Relaxed crystal structures

FeNiB (P4/nbm), relaxed in r2SCAN:
{"group": "P4/nbm", "origin": 1, "cell": {"a": 5.031, "c": 8.383}, "sites": [["Fe", "8m", 0.1652, 0.6652, 0.1253], ["Ni", "8m", 0.3311, 0.8311, 0.3751], ["B", "2a", 0, 0, 0], ["B", "2b", 0, 0, 0.5], ["B", "4g", 0, 0, 0.2538]]}

CoNi2B (Pnma), relaxed in PBEsol:
{"group": "Pnma", "cell": {"a": 5.172, "b": 6.503, "c": 4.318}, "sites": [["Ni", "8d", 0.1813, 0.062, 0.3495], ["Co", "4c", 0.0254, 0.25, 0.8715], ["B", "4c", 0.8791, 0.25, 0.4406]]}

CoNi4PdB2 (Pmn21), relaxed in PBEsol:
{"group": "Pmn2_1", "cell": {"a": 6.645, "b": 5.3, "c": 4.379}, "sites": [["Co", "2a", 0, 0.7758, 0.873], ["Pd", "2a", 0, 0.2817, 0.6334], ["Ni", "4b", 0.1867, 0.931, 0.353], ["Ni", "4b", 0.1863, 0.427, 0.1488], ["B", "2a", 0, 0.6424, 0.4224], ["B", "2a", 0, 0.1234, 0.0757]]}

FeCoNi2B2 (Fmm2), relaxed in r2SCAN:
{"group": "Fmm2", "cell": {"a": 7.279, "b": 4.14, "c": 6.977}, "sites": [["Fe", "4a", 0, 0, 0.168], ["Co", "4a", 0, 0, 0.8323], ["Ni", "8d", 0.333, 0, 0.0036], ["B", "8b", 0.25, 0.25, 0.2555]]}

Fe3CoNi4B4 (Aem2), relaxed in r2SCAN:
{"group": "Aem2", "cell": {"a": 8.39, "b": 7.067, "c": 7.11}, "sites": [["Co", "4c", 0.1241, 0.25, 0.415], ["Fe", "4c", 0.8757, 0.25, 0.5855], ["Fe", "8d", 0.1249, 0.9152, 0.2475], ["Ni", "4c", 0.3755, 0.25, 0.5787], ["Ni", "4c", 0.626, 0.25, 0.4161], ["Ni", "8d", 0.3751, 0.0812, 0.2461], ["B", "4a", 0, 0, -0.0027], ["B", "4b", 0.5, 0, -0.0035], ["B", "8d", 0.2554, -0.0032, -0.0042]]}

FeNiB (Fmmm), relaxed in r2SCAN:
{"group": "Fmmm", "cell": {"a": 7.073, "b": 21.426, "c": 4.2}, "sites": [["Fe", "16o", 0.3327, 0.1661, 0], ["Fe", "8h", 0, 0.2208, 0], ["Ni", "8g", 0.1669, 0, 0], ["Ni", "8h", 0, 0.4446, 0], ["Ni", "8h", 0, 0.1091, 0], ["B", "16k", 0.25, 0.0799, 0.25], ["B", "8f", 0.25, 0.25, 0.25]]}

FeCoNi2B2 (P-42m), relaxed in PBEsol:
{"group": "P-42m", "cell": {"a": 4.927, "c": 8.41}, "sites": [["Fe", "4n", 0.1647, 0.1647, 0.123], ["Co", "4n", 0.332, 0.332, 0.8769], ["Ni", "4n", 0.3306, 0.3306, 0.3743], ["Ni", "4n", 0.1694, 0.1694, 0.6257], ["B", "2e", 0.5, 0, 0], ["B", "2f", 0.5, 0, 0.5], ["B", "4m", 0, 0.5, 0.2495]]}

MnFeNi2B2 (P-42m), relaxed in PBEsol:
{"group": "P-42m", "cell": {"a": 4.97, "c": 8.313}, "sites": [["Fe", "4n", 0.1648, 0.1648, 0.1212], ["Mn", "4n", 0.3436, 0.3436, 0.8778], ["Ni", "4n", 0.3305, 0.3305, 0.3743], ["Ni", "4n", 0.1696, 0.1696, 0.6277], ["B", "2e", 0.5, 0, 0], ["B", "2f", 0.5, 0, 0.5], ["B", "4m", 0, 0.5, 0.2452]]}

Co2Ni3B2 (C2/c), relaxed in r2SCAN:
{"group": "C2/c", "cell": {"a": 11.185, "b": 4.495, "c": 5.149, "beta": 97.79}, "sites": [["Co", "8f", 0.0922, 0.1103, 0.4271], ["Ni", "8f", 0.2188, 0.5831, 0.3135], ["Ni", "4e", 0, 0.589, 0.25], ["B", "8f", 0.1121, 0.3011, 0.0812]]}

Fe2CoNi3B3 (Fmmm), relaxed in r2SCAN:
{"group": "Fmmm", "cell": {"a": 7.023, "b": 21.433, "c": 4.185}, "sites": [["Fe", "16o", 0.3332, 0.1659, 0], ["Co", "8h", 0, 0.2216, 0], ["Ni", "8g", 0.1666, 0, 0], ["Ni", "8h", 0, 0.4445, 0], ["Ni", "8h", 0, 0.1102, 0], ["B", "16k", 0.25, 0.0801, 0.25], ["B", "8f", 0.25, 0.25, 0.25]]}
